Relaxed structures from a DFT study of CH2CCHCCH2 adsorbed on Mo(111)

They can include metastable forms and reference structures, such as a clean host or a free molecule. Learned potentials proposed many of the starting structures, and made any amorphous part.

A slab (C5H5Mo84), relaxed in rev-vdW-DF2 with the first 42 atoms held:
94
Lattice="11.7814 0 0 -5.8907 10.203 0 0 0 25" pbc="T T F"
Mo 9.257 0.486 6
Mo 1.683 1.943 6
Mo 5.891 3.401 6
Mo -1.683 4.859 6
Mo 2.525 6.316 6
Mo 6.732 7.774 6
Mo -0.841 9.231 6
Mo 6.732 0.972 6.909
Mo -0.841 2.429 6.909
Mo 3.366 3.887 6.909
Mo 7.574 5.344 6.909
Mo 0 6.802 6.909
Mo 4.208 8.26 6.909
Mo -3.366 9.717 6.909
Mo 0 0 7.818
Mo 4.208 1.458 7.818
Mo 8.415 2.915 7.818
Mo 0.842 4.373 7.818
Mo 5.049 5.83 7.818
Mo -2.525 7.288 7.818
Mo 1.683 8.745 7.818
Mo 9.257 0.486 8.727
Mo 1.683 1.943 8.727
Mo 5.891 3.401 8.727
Mo -1.683 4.859 8.727
Mo 2.525 6.316 8.727
Mo 6.732 7.774 8.727
Mo -0.841 9.231 8.727
Mo 6.732 0.972 9.636
Mo -0.841 2.429 9.636
Mo 3.366 3.887 9.636
Mo 7.574 5.344 9.636
Mo 0 6.802 9.636
Mo 4.208 8.26 9.636
Mo -3.366 9.717 9.636
Mo 0 0 10.545
Mo 4.208 1.458 10.545
Mo 8.415 2.915 10.545
Mo 0.842 4.373 10.545
Mo 5.049 5.83 10.545
Mo -2.525 7.288 10.545
Mo 1.683 8.745 10.545
Mo 9.255 0.483 11.449
Mo 1.685 1.944 11.471
Mo 5.885 3.399 11.468
Mo -1.674 4.866 11.469
Mo 2.526 6.314 11.47
Mo 6.733 7.77 11.473
Mo -0.848 9.23 11.475
Mo 6.722 0.97 12.321
Mo -0.839 2.435 12.322
Mo 3.361 3.876 12.406
Mo 7.57 5.337 12.405
Mo 0.006 6.794 12.416
Mo 4.211 8.249 12.378
Mo -3.366 9.716 12.416
Mo 11.773 0.01 13.307
Mo 4.213 1.449 13.322
Mo 8.416 2.904 13.279
Mo 0.834 4.365 13.319
Mo 5.043 5.83 13.311
Mo -2.529 7.287 13.319
Mo 1.676 8.754 13.307
Mo 9.252 0.482 14.082
Mo 1.691 1.913 14.246
Mo 5.91 3.408 14.241
Mo -1.713 4.851 14.235
Mo -0.839 9.207 14.244
Mo 2.499 6.307 14.269
Mo 6.731 7.785 14.265
Mo 6.697 0.984 15.047
Mo -0.836 2.462 15.044
Mo 3.354 3.857 15.042
Mo 7.565 5.327 15.046
Mo 4.191 8.279 15.017
Mo 0.019 6.783 15.061
Mo -3.372 9.718 15.063
Mo 5.029 5.821 15.748
Mo 11.597 0.043 15.82
Mo 4.253 1.438 15.812
Mo 8.439 2.812 15.824
Mo 0.804 4.32 15.813
Mo -2.53 7.279 15.757
Mo 1.796 8.884 15.822
C 7.806 0.633 16.973
C 10.294 1.498 16.968
C 6.414 0.983 17.353
C -0.599 2.627 17.351
C 8.929 1.42 17.491
H 5.787 0.152 17.723
H 0.402 2.349 17.724
H 6.277 1.899 17.955
H -1.054 3.433 17.955
H 8.758 1.913 18.464

A slab (C5H5Mo84), relaxed in rev-vdW-DF2 with the first 42 atoms held:
94
Lattice="11.7814 0 0 -5.8907 10.203 0 0 0 25" pbc="T T F"
Mo 9.257 0.486 6
Mo 1.683 1.943 6
Mo 5.891 3.401 6
Mo -1.683 4.859 6
Mo 2.525 6.316 6
Mo 6.732 7.774 6
Mo -0.841 9.231 6
Mo 6.732 0.972 6.909
Mo -0.841 2.429 6.909
Mo 3.366 3.887 6.909
Mo 7.574 5.344 6.909
Mo 0 6.802 6.909
Mo 4.208 8.26 6.909
Mo -3.366 9.717 6.909
Mo 0 0 7.818
Mo 4.208 1.458 7.818
Mo 8.415 2.915 7.818
Mo 0.842 4.373 7.818
Mo 5.049 5.83 7.818
Mo -2.525 7.288 7.818
Mo 1.683 8.745 7.818
Mo 9.257 0.486 8.727
Mo 1.683 1.943 8.727
Mo 5.891 3.401 8.727
Mo -1.683 4.859 8.727
Mo 2.525 6.316 8.727
Mo 6.732 7.774 8.727
Mo -0.841 9.231 8.727
Mo 6.732 0.972 9.636
Mo -0.841 2.429 9.636
Mo 3.366 3.887 9.636
Mo 7.574 5.344 9.636
Mo 0 6.802 9.636
Mo 4.208 8.26 9.636
Mo -3.366 9.717 9.636
Mo 0 0 10.545
Mo 4.208 1.458 10.545
Mo 8.415 2.915 10.545
Mo 0.842 4.373 10.545
Mo 5.049 5.83 10.545
Mo -2.525 7.288 10.545
Mo 1.683 8.745 10.545
Mo 9.261 0.49 11.47
Mo 1.681 1.943 11.468
Mo 5.894 3.394 11.466
Mo -1.687 4.862 11.472
Mo 2.522 6.316 11.462
Mo 6.731 7.776 11.467
Mo -0.845 9.232 11.463
Mo 3.371 3.879 12.329
Mo 6.73 0.962 12.404
Mo -0.846 2.432 12.409
Mo 7.565 5.348 12.406
Mo -0.008 6.8 12.381
Mo 4.213 8.265 12.355
Mo -3.366 9.715 12.395
Mo 4.208 1.46 13.298
Mo 8.411 2.912 13.313
Mo 0.848 4.374 13.311
Mo 5.035 5.817 13.299
Mo -2.529 7.282 13.304
Mo 1.69 8.748 13.285
Mo 5.867 10.188 13.307
Mo 2.513 6.333 14.123
Mo 1.643 1.927 14.225
Mo 5.899 3.424 14.233
Mo 9.227 0.47 14.259
Mo -1.703 4.851 14.274
Mo 6.725 7.752 14.251
Mo -0.835 9.23 14.27
Mo 6.698 0.952 15.046
Mo -0.838 2.436 15.049
Mo 3.369 3.847 15.036
Mo 0.005 6.805 15.023
Mo -3.363 9.731 15.021
Mo 7.526 5.35 15.058
Mo 4.195 8.235 15.066
Mo -2.54 7.289 15.749
Mo 0.027 0.011 15.752
Mo 4.179 1.508 15.796
Mo 8.413 2.915 15.751
Mo 0.883 4.455 15.782
Mo 4.957 5.937 15.89
Mo 1.653 8.689 15.857
C 3.14 4.72 16.892
C 3.388 7.307 17.003
C 3.577 3.346 17.303
C 3.394 5.948 17.558
H 2.788 2.744 17.787
C 2.829 8.352 17.783
H 3.261 9.364 17.774
H 4.527 3.31 17.867
H 3.612 5.907 18.637
H 2.256 8.101 18.687

A slab (C5H5Mo84), relaxed in rev-vdW-DF2 with the first 42 atoms held:
94
Lattice="11.7814 0 0 -5.8907 10.203 0 0 0 25" pbc="T T F"
Mo 9.257 0.486 6
Mo 1.683 1.943 6
Mo 5.891 3.401 6
Mo -1.683 4.859 6
Mo 2.525 6.316 6
Mo 6.732 7.774 6
Mo -0.841 9.231 6
Mo 6.732 0.972 6.909
Mo -0.841 2.429 6.909
Mo 3.366 3.887 6.909
Mo 7.574 5.344 6.909
Mo 0 6.802 6.909
Mo 4.208 8.26 6.909
Mo -3.366 9.717 6.909
Mo 0 0 7.818
Mo 4.208 1.458 7.818
Mo 8.415 2.915 7.818
Mo 0.842 4.373 7.818
Mo 5.049 5.83 7.818
Mo -2.525 7.288 7.818
Mo 1.683 8.745 7.818
Mo 9.257 0.486 8.727
Mo 1.683 1.943 8.727
Mo 5.891 3.401 8.727
Mo -1.683 4.859 8.727
Mo 2.525 6.316 8.727
Mo 6.732 7.774 8.727
Mo -0.841 9.231 8.727
Mo 6.732 0.972 9.636
Mo -0.841 2.429 9.636
Mo 3.366 3.887 9.636
Mo 7.574 5.344 9.636
Mo 0 6.802 9.636
Mo 4.208 8.26 9.636
Mo -3.366 9.717 9.636
Mo 0 0 10.545
Mo 4.208 1.458 10.545
Mo 8.415 2.915 10.545
Mo 0.842 4.373 10.545
Mo 5.049 5.83 10.545
Mo -2.525 7.288 10.545
Mo 1.683 8.745 10.545
Mo 9.256 0.489 11.461
Mo 1.688 1.949 11.47
Mo 5.881 3.403 11.467
Mo -1.681 4.863 11.458
Mo 2.526 6.31 11.484
Mo 6.73 7.774 11.46
Mo -0.838 9.232 11.469
Mo 6.729 0.969 12.399
Mo -0.845 2.432 12.381
Mo 3.365 3.897 12.371
Mo 7.57 5.344 12.38
Mo 0.002 6.784 12.407
Mo 4.2 8.255 12.387
Mo -3.355 9.727 12.386
Mo 0.004 0.004 13.285
Mo 4.205 1.476 13.31
Mo 8.405 2.907 13.286
Mo 0.854 4.37 13.313
Mo 5.022 5.822 13.307
Mo -2.523 7.299 13.283
Mo 1.673 8.73 13.278
Mo 1.664 1.971 14.237
Mo -1.733 4.853 14.234
Mo 9.236 0.489 14.27
Mo 5.901 3.422 14.254
Mo 2.501 6.335 14.321
Mo 6.746 7.778 14.25
Mo -0.796 9.235 14.27
Mo 6.725 0.991 15.037
Mo -0.858 2.422 15.012
Mo 7.571 5.353 15.013
Mo 4.248 8.321 15.012
Mo -3.343 9.74 15.008
Mo 3.396 3.851 15.125
Mo -0.077 6.766 15.074
Mo 8.409 2.918 15.745
Mo -5.871 10.191 15.746
Mo 4.199 1.437 15.794
Mo 5.132 5.973 15.776
Mo -2.565 7.293 15.75
Mo 1.77 8.748 15.814
Mo 0.666 4.312 15.86
C 1.64 6.489 16.53
C 2.85 5.54 16.676
C 2.412 4.185 17.02
H 3.663 6.006 17.343
C 3.377 3.168 17.361
C 1.507 7.455 17.596
H 2.923 2.22 17.713
H 4.268 3.465 17.939
H 0.502 7.731 17.944
H 2.274 7.484 18.384

A slab (C5H5Mo84), relaxed in rev-vdW-DF2 with the first 42 atoms held:
94
Lattice="11.7814 0 0 -5.8907 10.203 0 0 0 25" pbc="T T F"
Mo 9.257 0.486 6
Mo 1.683 1.943 6
Mo 5.891 3.401 6
Mo -1.683 4.859 6
Mo 2.525 6.316 6
Mo 6.732 7.774 6
Mo -0.841 9.231 6
Mo 6.732 0.972 6.909
Mo -0.841 2.429 6.909
Mo 3.366 3.887 6.909
Mo 7.574 5.344 6.909
Mo 0 6.802 6.909
Mo 4.208 8.26 6.909
Mo -3.366 9.717 6.909
Mo 0 0 7.818
Mo 4.208 1.458 7.818
Mo 8.415 2.915 7.818
Mo 0.842 4.373 7.818
Mo 5.049 5.83 7.818
Mo -2.525 7.288 7.818
Mo 1.683 8.745 7.818
Mo 9.257 0.486 8.727
Mo 1.683 1.943 8.727
Mo 5.891 3.401 8.727
Mo -1.683 4.859 8.727
Mo 2.525 6.316 8.727
Mo 6.732 7.774 8.727
Mo -0.841 9.231 8.727
Mo 6.732 0.972 9.636
Mo -0.841 2.429 9.636
Mo 3.366 3.887 9.636
Mo 7.574 5.344 9.636
Mo 0 6.802 9.636
Mo 4.208 8.26 9.636
Mo -3.366 9.717 9.636
Mo 0 0 10.545
Mo 4.208 1.458 10.545
Mo 8.415 2.915 10.545
Mo 0.842 4.373 10.545
Mo 5.049 5.83 10.545
Mo -2.525 7.288 10.545
Mo 1.683 8.745 10.545
Mo 9.255 0.49 11.473
Mo 1.679 1.942 11.464
Mo 5.892 3.396 11.466
Mo -1.682 4.858 11.472
Mo 2.524 6.318 11.462
Mo 6.733 7.772 11.467
Mo -0.846 9.233 11.468
Mo 6.722 0.952 12.332
Mo 4.205 8.261 12.333
Mo -0.846 2.428 12.399
Mo 3.368 3.885 12.388
Mo 7.575 5.342 12.392
Mo 0.001 6.802 12.409
Mo -3.367 9.716 12.406
Mo 4.201 1.45 13.305
Mo 8.4 2.891 13.31
Mo 0.836 4.371 13.303
Mo 5.045 5.826 13.295
Mo -2.519 7.281 13.309
Mo 1.694 8.758 13.298
Mo 5.865 10.191 13.308
Mo 5.905 3.42 14.215
Mo 2.504 6.335 14.239
Mo 6.75 7.77 14.233
Mo 9.23 0.506 14.251
Mo 1.696 1.929 14.254
Mo -1.699 4.835 14.281
Mo -0.824 9.208 14.268
Mo 6.63 0.956 15.048
Mo -0.805 2.421 15.029
Mo 3.392 3.901 15.016
Mo 7.554 5.362 15.043
Mo 4.241 8.173 15.033
Mo -3.378 9.727 15.041
Mo 0.023 6.805 15.052
Mo 0.86 4.368 15.75
Mo -2.525 7.285 15.748
Mo 11.677 0.01 15.801
Mo 4.181 1.482 15.779
Mo 8.459 2.922 15.806
Mo 5.04 5.851 15.809
Mo 1.767 8.781 15.844
C 8.211 0.787 16.649
C 4.098 9.192 16.95
C 7.017 1.508 17.142
H 7.089 2.646 17.305
C 4.428 7.81 17.341
C 2.943 9.922 17.417
H 5.462 7.641 17.694
H 3.68 7.269 17.948
H 6.557 1.131 18.069
H 2.625 9.803 18.465
